Relaxed surfaces of NaBa4B3N6 (Im-3m)

Miller indices refer to the conventional cell with roughly a = 7.9 Å. A slab's termination, or an adsorbate's site, needn't be the most stable one. Unless it was free, the lattice is the bulk crystal's, which may come from another functional.

A (100) slab (9 B, 12 Ba, 18 N and 3 Na atoms), relaxed in r2SCAN:
42
Lattice="7.9121 0 0 0 7.9121 0 0 0 27.6681" pbc="T T F"
Ba 1.764 1.764 8.258
Ba 6.148 6.148 8.258
N 0 0 8.689
B 3.956 0 9.861
N 3.717 1.326 9.89
N 1.326 3.717 9.89
B 0 3.956 9.861
N 6.586 4.195 9.89
N 4.195 6.586 9.89
B 0 0 10.031
Na 3.956 3.956 10.013
N 0 0 11.367
Ba 5.976 1.936 11.573
Ba 1.936 5.976 11.573
Ba 2.013 2.013 12.095
Ba 5.899 5.899 12.095
N 3.956 3.956 12.488
Na 0 0 13.834
N 2.611 0 13.834
B 3.956 0 13.834
N 5.302 0 13.834
N 0 2.611 13.834
B 0 3.956 13.834
B 3.956 3.956 13.834
N 0 5.302 13.834
N 3.956 3.956 15.18
Ba 5.899 2.013 15.574
Ba 2.013 5.899 15.574
Ba 1.936 1.936 16.095
Ba 5.976 5.976 16.095
N 0 0 16.301
B 0 0 17.637
Na 3.956 3.956 17.656
B 3.956 0 17.808
N 4.195 1.326 17.778
N 6.586 3.717 17.778
B 0 3.956 17.808
N 1.326 4.195 17.778
N 3.717 6.586 17.778
N 0 0 18.979
Ba 6.148 1.764 19.41
Ba 1.764 6.148 19.41

A (100) slab (9 B, 12 Ba, 18 N and 3 Na atoms), relaxed in r2SCAN with the first 14 atoms held:
42
Lattice="7.9121 0 0 0 7.9121 0 0 0 29.0156" pbc="T T F"
N 0 0 13.204
Ba 1.978 1.978 13.834
Ba 5.934 1.978 13.834
Ba 1.978 5.934 13.834
Ba 5.934 5.934 13.834
N 3.956 3.956 14.465
Na 0 0 15.812
N 2.609 0 15.812
B 3.956 0 15.812
N 5.304 0 15.812
N 0 2.609 15.812
B 0 3.956 15.812
B 3.956 3.956 15.812
N 0 5.304 15.812
Na 6.761 0.898 6.661
N 5.467 7.355 7.918
B 4.311 0.093 8.024
N 7.197 2.687 8.029
B 0.105 3.734 7.975
N 0.922 4.719 8.363
N 3.277 0.789 8.508
Ba 6.58 5.653 9.485
Ba 2.365 6.442 9.593
Ba 1.594 2.233 9.735
Ba 5.774 1.515 9.883
N 0.114 7.815 10.521
N 6.515 3.902 11.95
B 0.061 7.854 11.858
B 7.864 3.937 12.01
Na 3.973 3.992 12.026
N 3.963 6.548 12.022
N 3.938 1.329 12.122
N 1.296 3.952 12.113
B 3.943 7.896 12.053
N 3.956 4.022 17.173
Ba 1.987 2.079 17.629
Ba 5.922 2.078 17.632
Ba 1.948 5.979 17.629
Ba 5.967 5.978 17.634
N 0 7.522 18.373
B -0.001 0.773 19.061
N 7.91 2.08 19.298

A (211) slab (12 B, 16 Ba, 24 N and 4 Na atoms), relaxed in r2SCAN:
56
Lattice="6.8521 0 0 0 11.1894 0 0 0 29.8206" pbc="T T F"
Ba 1.234 8.512 8.247
B 4.392 7.866 8.729
N 5.516 8.587 8.745
N 3.353 7.064 9.002
N 1.454 10.737 9.365
Ba 5.745 11.056 9.932
Ba 5.762 5.853 10.235
B 2.364 11.113 10.255
Na 2.208 5.697 10.398
N 3.245 0.177 11.242
N 0.768 4.002 11.258
N 0.772 7.446 11.278
Ba 3.402 8.528 11.549
Ba 3.367 2.797 11.74
B 6.851 2.966 11.653
B 0.002 8.45 11.743
N 6.083 1.954 12.114
N 3.901 5.652 12.182
N 6.08 9.424 12.254
Ba 1.103 0.072 13.17
Na 4.621 0.075 13.217
B 4.63 5.671 13.319
Ba 1.229 5.712 13.442
N 3.062 1.997 14.263
N 3.029 9.403 14.272
N 5.356 5.692 14.45
B 2.301 2.905 14.911
Ba 5.767 2.891 14.892
B 2.267 8.5 14.91
Ba 5.653 8.486 14.928
N 6.064 0.098 15.371
N 1.539 3.808 15.549
N 1.506 7.591 15.557
Ba 3.339 0.117 16.379
B 6.79 0.076 16.502
Na 6.799 5.669 16.603
Ba 3.465 5.666 16.65
N 0.667 0.057 17.639
N 5.34 3.829 17.567
N 5.338 7.549 17.707
B 4.566 2.855 18.077
Ba 1.201 8.391 18.08
B 4.569 8.561 18.168
Ba 1.166 2.934 18.272
N 3.796 1.852 18.542
N 1.323 5.772 18.578
N 3.8 9.597 18.563
Na 2.36 0.102 19.423
Ba 5.658 0.259 19.586
B 2.204 5.518 19.566
Ba 5.675 5.461 19.889
N 3.115 5.143 20.455
N 1.215 1.469 20.818
B 0.176 2.271 21.092
N 5.904 2.992 21.076
Ba 3.334 2.917 21.573

A (110) slab (6 B, 8 Ba, 12 N and 2 Na atoms), relaxed in r2SCAN with the first 12 atoms held:
28
Lattice="6.8521 0 0 -2.284 6.4602 0 0 0 25.1449" pbc="T T F"
Ba 1.142 1.615 10.697
B 4.568 1.615 10.697
B 0 4.845 10.697
Ba 3.426 4.845 10.697
N 3.79 2.165 11.65
N 0.778 4.295 11.65
B 0 0 13.495
Ba 3.426 0 13.495
N 0.778 1.1 13.495
Ba -1.142 3.23 13.495
Na 2.284 3.23 13.495
N 3.79 5.36 13.495
B 2.284 3.23 7.928
Ba 3.426 0 8.011
N 1.502 2.124 7.987
Ba -1.142 3.23 8.011
N 3.066 4.337 7.987
Na 0 0 8.074
N 5.281 1.111 9.636
N -0.713 5.349 9.636
N 3.658 2.259 15.13
N 0.91 4.202 15.13
B 4.543 1.633 15.929
B 0.025 4.828 15.929
Ba 1.133 1.603 16.385
Ba 3.435 4.857 16.385
N 5.468 0.978 16.613
N -0.9 5.482 16.613

A (321) slab (15 B, 20 Ba, 30 N and 5 Na atoms), relaxed in r2SCAN with the first 28 atoms held:
70
Lattice="6.8521 0 0 -2.284 17.0921 0 0 0 27.8135" pbc="T T F"
N 3.79 4.481 12.129
B 0 7.325 12.152
Ba 3.426 7.325 12.152
N 3.062 10.169 12.175
Ba -1.142 15.871 12.152
Na 2.284 15.871 12.152
N 0.778 13.859 12.849
N -0.778 8.157 12.873
Ba 1.142 4.273 13.21
B 4.568 4.273 13.21
B 0 12.819 13.21
Ba 3.426 12.819 13.21
N 3.062 0.389 13.547
N -0.778 11.779 13.57
N 3.79 15.469 14.244
B 2.284 1.221 14.267
Ba 5.71 1.221 14.267
N 5.346 4.065 14.29
Ba 1.142 9.767 14.267
Na 4.568 9.767 14.267
N 1.506 2.053 14.987
N 3.062 7.754 14.964
B 2.284 6.715 15.324
Ba 5.71 6.715 15.324
Ba 1.142 15.261 15.324
B 4.568 15.261 15.324
N 1.506 5.675 15.684
N 3.062 11.377 15.661
N 1.399 0.408 9.055
Ba 3.634 16.475 9.068
B 0.107 16.698 9.412
N -1.335 12.854 9.777
Ba 1.227 13.342 9.926
N 1.127 16.165 10.114
N 1.285 10.719 10.249
Ba 5.791 4.935 10.279
B 4.619 13.673 10.292
Na 2.128 4.821 10.39
N 0.572 3.2 10.787
Ba -1.198 10.532 10.901
N 3.754 14.531 10.883
B -0.162 2.077 11.03
Ba 3.164 1.62 11.062
B 2.179 10.41 11.178
N 5.899 1.068 11.39
N 0.721 6.392 11.46
Na 0.056 3.764 16.221
N -0.846 9.383 16.265
Ba -1.144 12.144 16.323
B 2.281 12.189 16.382
Ba 3.676 3.734 16.539
N -1.563 15.127 16.465
N 5.333 1.405 16.944
N 1.504 13.054 17.082
Ba 1.088 0.554 17.259
B 0.007 9.197 17.281
B 4.503 0.453 17.426
N 5.698 5.141 17.614
Ba 3.596 9.159 17.691
N 1.38 16.552 17.799
B 4.701 5.846 18.191
N 0.87 9.018 18.289
Na 0.061 14.597 18.256
Ba 3.368 14.378 18.4
N 3.604 6.501 18.549
Ba 1.045 6.417 18.566
N -1.155 12.939 19.177
N 3.514 11.442 19.422
B 4.668 12.107 19.411
Ba 0.97 11.299 19.57
